Relaxed structures: amorphous As27Sb6Te54.9Se12.1

A learned potential made each cell by melting and quenching, and set its density. DFT then relaxed only the atoms.

A cell of the glass (As21Sb5Se9Te43), relaxed in r2SCAN-D3:
78
Lattice="13.704 0 0 0 13.704 0 0 0 13.704" pbc="T T T"
As 12.007 4.155 0.226
As 6.36 9.648 0.189
Te 2.157 3.154 0.296
Te 1.211 10.432 0.748
Te 5.693 2.535 0.759
Te 4.128 8.271 0.782
As 9.852 11.453 1.049
Se 8.338 13.336 1.112
Te 0.541 5.133 1.313
As 5.152 5.952 1.457
Te 1.45 12.989 1.696
Te 4.266 12.985 1.704
Te 10.85 7.972 1.861
As 11.316 4.657 2.557
Te 8.691 4.417 2.729
Te 11.839 12.107 2.655
Te 11.375 1.877 2.782
Te 0.732 8.876 3.244
Te 3.259 5.957 3.274
Te 8.412 9.474 3.606
As 11.912 9.526 3.621
Te 4.759 11.039 3.592
Te 6.743 1.177 3.9
Se 3.281 3.483 3.953
Te 0.109 1.559 4.148
Sb 5.694 3.676 4.835
Te 7.721 7.117 4.999
As 9.668 3.623 5.142
Te 1.411 11.937 5.478
As 8.648 1.397 5.639
Te 13.573 3.902 5.582
Te 8.413 11.366 5.577
Te 3.683 8.615 5.748
Te 2.996 0.478 5.78
Te 0.383 7.69 5.935
Sb 5.527 12.542 5.949
Te 11.402 7.039 6.258
Sb 11.641 0.079 6.365
As 6.73 8.478 7.054
Se 5.118 2.715 7.158
Te 8.305 4.712 7.151
Se 4.903 6.927 7.272
Te 11.73 2.757 7.41
Te 10.507 9.329 7.503
As 7.411 2.279 7.724
Te 4.277 10.569 7.715
Te 13.626 12.311 7.74
Te 1.827 5.179 8.124
Se 10.202 13.002 8.432
As 1.052 2.786 8.972
Se 1.548 8.989 8.979
Sb 2.978 13.452 9.086
Te 8.128 7.827 9.23
Se 5.587 13.109 9.32
As 13.493 7.421 9.634
As 10.431 1.233 9.842
Se 3.059 2.187 10.161
Te 11.449 4.683 10.179
Te 11.242 8.85 10.304
Te 3.339 5.751 10.399
Te 7.543 3.136 10.924
As 2.748 8.362 10.956
As 13.57 3.418 11.055
As 8.434 0.648 11.234
Te 6.474 6.555 11.246
Te 9.311 11.081 11.213
Te 12.68 0.919 11.26
Se 5.822 10.194 11.632
Te 2.452 12.201 11.571
As 0.597 7.565 11.941
Sb 5.196 12.687 11.965
Te 13.055 10.097 12.19
Te 11.115 6.203 12.55
As 11.078 12.091 12.704
As 4.34 4.461 13.303
Te 7.96 7.615 13.344
As 9.482 1.255 13.408
As 8.041 3.344 13.547

A cell of the glass (As21Sb5Se10Te43), relaxed in r2SCAN-D3:
79
Lattice="13.7604 0 0 0 13.7604 0 0 0 13.7604" pbc="T T T"
Te 11.547 1.011 0.039
Se 5.544 7.36 0.349
Te 5.479 11.483 0.353
As 11.59 12.15 0.401
As 10.641 8.568 0.614
Te 1.091 11.999 1.055
Te 2.155 8.247 1.213
As 11.119 4.971 1.426
As 8.653 9.807 1.429
Te 7.444 2.537 1.736
As 0.31 2.423 1.753
Te 2.161 4.489 2.032
As 4.562 8.859 2.029
As 3.015 13.4 2.159
Se 9.799 0.337 2.725
As 10.924 7.171 2.655
Te 6.426 12.272 2.9
As 11.496 12.416 2.899
Te 5.97 4.522 3.008
As 8.605 6.381 2.995
Te 0.798 9.537 3.211
Te 12.408 3.692 3.352
As 3.894 2.97 3.455
Te 1.11 0.76 3.628
Te 10.007 10.406 3.638
Te 3.944 11.745 4.023
Te 4.722 7.385 4.263
Te 1.133 6.971 4.53
Te 7.418 8.125 4.576
Se 9.467 4.859 4.701
As 9.756 1.403 4.886
Te 5.505 0.962 5.576
Te 3.168 3.816 5.852
Te 7.955 13.533 5.982
Sb 11.612 7.474 6.112
Te 11.736 0.218 6.168
Te 12.148 10.204 6.437
As 8.108 5.522 6.559
Te 5.91 10.453 6.777
Te 12.986 2.508 6.932
As 5.364 3.087 7.143
As 1.661 7.228 7.077
Te 1.977 9.848 7.111
Te 8.703 3.249 7.799
Se 13.254 6.71 8.006
Te 9.499 7.295 7.998
Te 4.951 6.456 8.302
As 4.144 9.777 8.606
Sb 9.221 11.172 8.59
As 6.03 12.516 8.683
Te 11.213 3.536 8.823
Se 4.085 2.139 8.919
Se 13.534 12.419 9.065
Sb 13.225 9.804 9.171
Se 3.74 12.12 9.272
Se 9.999 13.561 9.467
Te 1.113 4.532 10.014
Se 7.188 11.068 10.272
As 3.584 5.441 10.392
Te 6.691 6.915 10.387
Te 10.635 9.634 10.432
As 11.876 12.727 10.769
Te 5.702 2.949 10.85
Te 7.014 0.469 11.119
Te 2.521 7.646 11.274
As 12.682 1.24 11.424
Sb 11.115 6.039 11.593
Te 1.495 0.749 11.682
Te 9.706 3.538 11.79
Sb 5.037 8.744 11.933
As 1.241 3.26 12.343
Te 13.561 9.681 12.295
Te 2.097 11.188 12.346
Te 4.893 0.108 12.909
Se 9.242 7.136 13.04
Te 7.435 4.155 13.223
Te 3.579 3.778 13.403
Te 13.03 5.957 13.702
Te 8.985 11.887 13.681

A cell of the glass (As22Sb4Se10Te44), relaxed in r2SCAN-D3:
80
Lattice="13.8145 0 0 0 13.8145 0 0 0 13.8145" pbc="T T T"
Te 7.71 0.91 0.127
Te 11.431 8.844 0.312
As 13.345 10.655 0.381
Te 12.129 0.607 0.929
As 6.83 3.32 0.93
As 8.445 5.214 0.873
Te 5.358 13.507 0.905
Te 1.227 4.229 1.265
Te 2.424 8.15 1.401
As 0.254 6.606 1.666
As 2.722 11.774 2.145
Te 10.187 3.745 2.152
Te 8.769 11.236 2.293
Te 11.979 12.055 2.31
As 0.863 10.077 2.413
Te 6.041 10.227 2.538
Te 1.564 0.277 2.616
Te 4.133 2.341 3.142
As 11.108 6.019 3.231
Te 6.641 3.545 3.505
Te 8.336 13.606 3.583
As 6.722 8.018 3.844
Te 1.961 3.976 3.956
Te 4.256 7.115 4.028
As 12.91 4.654 4.424
Te 12.126 8.83 4.465
Te 3.846 11.257 4.481
Se 9.465 6.062 4.961
Se 11.72 2.708 5.213
Te 0.723 7.974 5.487
Sb 1.407 0.762 5.582
Se 9.068 9.786 5.809
Te 1.324 11.702 5.813
As 6.785 9.145 6.088
Te 4.179 1.09 6.155
As 10.497 7.799 6.281
Sb 8.362 12.817 6.354
Te 7.911 1.793 6.537
Te 4.738 5.839 6.484
Te 11.158 13.299 6.637
Te 13.244 5.557 6.831
As 12.022 3.141 7.576
Te 7.136 6.968 7.612
Te 12.14 11.044 7.885
As 2.97 7.219 8.08
Se 3.895 9.365 8.163
Se 10.02 4.266 8.316
Te 4.622 13.027 8.288
Se 0.839 0.548 8.586
Sb 2.074 11.9 8.631
As 8.621 2.423 8.99
Te 5.257 3.967 9.169
As 10.537 0.951 9.587
As 1.233 4.06 9.724
Te 9.166 8.229 9.701
Te 13.706 8.582 9.698
Te 8.914 12.677 9.819
As 2.445 1.83 9.865
Te 11.601 6.842 9.851
Sb 4.377 6.376 10.335
As 11.022 11.088 10.29
Te 6.031 10.153 10.419
Te 13.189 3.208 11.319
Se 12.483 12.716 11.311
Te 6.279 2.757 11.509
Se 2.409 5.116 11.53
As 7.684 6.896 11.529
Se 10.222 1.758 11.948
Te 4.358 13.777 12.087
Te 2.428 11.779 12.206
Te 1.46 1.409 12.305
Te 1.056 8.449 12.339
Te 9.601 5.313 12.371
Te 7.969 10.878 12.427
Te 4.273 9.667 12.475
As 10.709 13.378 12.841
As 12.942 6.897 13.241
As 4.652 3.756 13.457
Se 5.249 6.012 13.51
Te 7.492 8.461 13.676

A cell of the glass (As21Sb5Se9Te43), relaxed in r2SCAN-D3:
78
Lattice="13.704 0 0 0 13.704 0 0 0 13.704" pbc="T T T"
As 8.998 5.018 0.274
As 8.231 12.659 0.311
Te 2.663 10.866 0.351
Te 2.54 0.778 0.583
Te 2.682 8.031 0.573
Se 5.925 11.939 0.815
Sb 6.231 2.142 0.969
Se 2.769 4.644 0.969
Se 6.726 4.67 1.104
Te 12.519 10.473 1.11
Te 9.449 7.382 1.373
Te 13.576 7.887 1.634
Te 10.371 3.219 1.71
Te 12.974 4.161 1.818
As 3.729 2.754 2.064
Te 6.468 7.824 2.737
Te 8.709 11.752 2.709
Sb 10.827 13.533 3.24
Te 7.305 1.426 3.614
Te 12.47 11.271 3.82
Te 0.586 1.161 3.865
Sb 8.734 6.792 4.12
Te 1.936 11.305 4.085
As 4.598 4.344 4.205
Te 4.762 11.057 4.317
Te 4.339 7.36 4.528
Te 7.156 3.893 4.897
Te 11.876 5.974 4.893
Te 4.217 0.528 5.116
Te 1.111 3.481 5.236
Se 9.338 9.127 5.223
As 11.626 8.585 5.502
Te 10.753 3.474 5.566
As 1.739 13.374 5.717
As 3.632 3.054 6.009
As 7.903 12.892 6.136
Te 10.475 13.447 6.056
Te 1.321 7.484 6.251
As 4.864 9.341 6.323
Te 6.911 6.624 7.075
As 2.507 9.705 7.136
As 7.802 1.105 7.726
Se 13.31 11.012 7.789
Te 13.373 1.326 7.971
As 11.803 9.088 7.965
Se 8.056 11.366 8.064
Te 11.412 3.262 8.349
Te 6.579 4.24 8.442
Te 13.481 7.167 8.522
As 8.7 7.952 8.555
Te 5.237 11.852 8.798
As 5.608 0.764 8.858
Te 2.591 4.451 9.044
Sb 12.095 12.795 9.34
As 8.8 13.289 9.434
Te 2.494 12.174 9.635
Te 2.767 9.397 9.76
Te 9.71 6.086 10.08
Te 1.915 1.911 10.166
Te 6.699 8.413 10.279
As 6.811 0.007 10.914
As 6.017 4.622 10.934
Te 10.542 10.132 10.886
Te 3.686 5.959 10.996
As 10.717 1.148 11.446
Te 8.286 2.162 11.58
Te 11.709 3.518 11.619
As 7.624 6.424 11.689
Te 0.107 12.837 11.702
Se 0.403 5.944 11.908
Se 12.734 9.195 11.943
Te 4.039 1.476 12.085
Te 8.439 10.428 12.602
As 4.9 10.726 12.642
As 12.323 7.035 13.05
Sb 0.634 3.509 13.107
Se 5.291 8.396 13.165
Te 11.741 13.494 13.563

A cell of the glass (As21Sb5Se9Te43), relaxed in r2SCAN-D3:
78
Lattice="13.704 0 0 0 13.704 0 0 0 13.704" pbc="T T T"
Te 5.874 10.507 0.277
Te 10.776 1.301 0.488
Te 2.173 5.746 0.538
Te 4.277 7.763 0.462
Te 8.894 11.378 0.706
Se 8.313 7.745 0.903
As 10.55 6.943 1.225
Te 11.557 12.47 1.223
Sb 6.776 5.641 1.291
Te 6.737 0.723 1.587
Se 8.794 4.009 2.002
Te 5.071 2.882 2.254
As 11.136 9.127 2.326
Te 12.432 4.142 2.397
Te 1.381 1.572 2.485
Te 1.868 11.258 2.641
As 2.533 4.941 3.028
Te 13.645 8.62 2.998
As 3.304 13.496 2.964
Te 5.537 10.392 3.056
As 10.264 5.486 3.2
As 9.763 1.217 3.931
Te 8.05 11.05 3.935
As 7.353 0.586 4.119
As 0.302 5.301 4.131
Te 6.212 6.183 4.225
Te 3.596 7.035 4.224
As 6.581 3.031 4.454
Te 9.879 8.95 4.618
As 10.556 12.748 4.781
Se 12.807 13.441 5.004
Te 2.216 10.782 5.422
Te 0.623 3.196 5.639
Te 3.346 13.584 5.602
Te 13.619 8.922 5.822
Te 10.111 2.726 6.084
Te 4.784 2.479 6.283
Te 11.765 6.628 6.629
As 9.228 13.102 6.854
Sb 2.145 4.82 7.336
Se 5.762 10.614 7.278
Sb 7.456 8.538 7.531
Te 13.079 13.65 7.629
Te 7 4.67 7.652
As 10.656 1.009 7.964
Se 9.846 11.108 8.076
Te 5.281 6.82 8.176
Te 9.383 5.925 8.349
As 3.951 9.619 8.459
Te 13.487 5.856 8.654
Te 1.895 11.443 8.675
Te 2.266 2.666 9.188
Te 0.098 9.423 9.253
Sb 6.803 1.469 9.686
As 13.365 2.835 9.781
As 8.218 11.287 9.873
Te 4.517 13.537 9.86
Se 8.051 8.909 10.042
Se 10.394 3.237 10.371
Te 13.431 0.278 10.676
Te 5.45 3.805 10.837
Te 2.675 6.307 10.811
Te 4.486 10.045 11.012
Te 10.922 7.021 11.169
Sb 10.413 0.699 11.423
As 4.916 7.45 11.546
As 1.288 8.565 11.495
Te 10.089 11.259 11.795
Se 7.686 0.717 11.939
Se 13.553 4.034 11.903
Te 7.483 5.176 12.038
As 11.169 4.525 12.209
As 4.524 0.033 12.511
As 13.171 7.31 12.61
Te 3.376 2.416 12.937
Te 2.289 12.457 13.25
Te 13.216 9.746 13.502
As 1.064 1.107 13.61

A cell of the glass (As22Sb4Se10Te44), relaxed in r2SCAN-D3:
80
Lattice="13.8145 0 0 0 13.8145 0 0 0 13.8145" pbc="T T T"
As 1.1 2.344 0.108
Te 10.218 5.486 0.058
As 3.592 7.211 0.209
Te 11.431 8.598 0.335
Se 5.056 1.485 0.819
Te 2.309 12.529 0.917
Te 7.24 0.013 1.06
As 12.556 4.969 1.175
Te 12.78 1.366 1.281
As 5.951 3.673 1.308
As 13.464 7.288 1.323
Te 10.318 12.071 1.381
Te 7.992 10.734 1.948
Te 1.91 3.852 2.226
Se 9.156 2.343 2.288
As 7.69 6.384 2.316
Te 9.168 8.413 3.133
Se 2.682 9.179 3.07
Sb 1.057 11.222 3.09
Te 5.265 6.759 3.442
As 4.899 4.166 3.569
Te 10.503 4.029 3.679
Se 13.033 7.469 3.696
As 4.969 11.864 3.803
Te 2.345 1.305 3.907
Te 11.343 12.057 3.966
As 8.539 5.557 4.524
Te 6.109 0.269 4.566
As 1.465 7.786 4.614
As 8.644 12.821 4.602
Se 5.989 10.077 5.093
Te 2.674 12.418 5.166
Te 13.683 1.527 5.274
Te 6.85 3.659 5.261
Te 13.75 9.412 6.033
Te 1.641 4.894 6.097
As 7.76 11.269 6.316
Sb 9.795 9.424 6.406
Te 11.852 5.249 6.472
Te 9.888 0.055 6.693
As 9.458 4.321 7.097
Te 0.155 13.112 7.203
Te 3.784 1.703 7.277
As 3.525 10.094 7.27
Te 7.741 7.822 7.494
Te 4.18 7.56 7.652
Sb 1.258 2.842 7.986
As 1.798 6.576 8.158
As 10.693 2.708 8.414
Te 7.682 0.342 8.477
Te 1.131 10.234 8.47
Se 10.789 10.142 8.743
Te 6.315 4.666 8.805
As 8.772 5.828 8.904
Te 11.998 6.515 8.94
Te 5.156 11.128 9.085
Te 12.56 0.005 9.449
Te 4.549 1.421 9.886
Te 2.449 4.696 9.869
Se 9.022 1.99 9.973
Sb 8.549 10.181 10.045
Te 11.924 4.092 10.361
Te 3.274 12.803 10.38
Te 0.625 0.45 11.444
As 6.347 7.601 11.376
Te 6.422 4.958 11.597
Se 3.05 7.63 11.672
Se 8.706 8.14 11.682
Te 9.687 12.179 11.725
Te 12.832 8.427 11.789
Te 13.569 11.255 11.763
As 3.153 10.01 11.981
Te 7.289 13.472 11.996
Te 0.252 4.609 12.828
Te 11.184 1.525 12.864
Se 5.128 10.23 13.434
Te 3.85 4.59 13.71
As 1.325 10.342 13.656
As 9.235 3.055 13.771
As 5.926 8.017 13.777
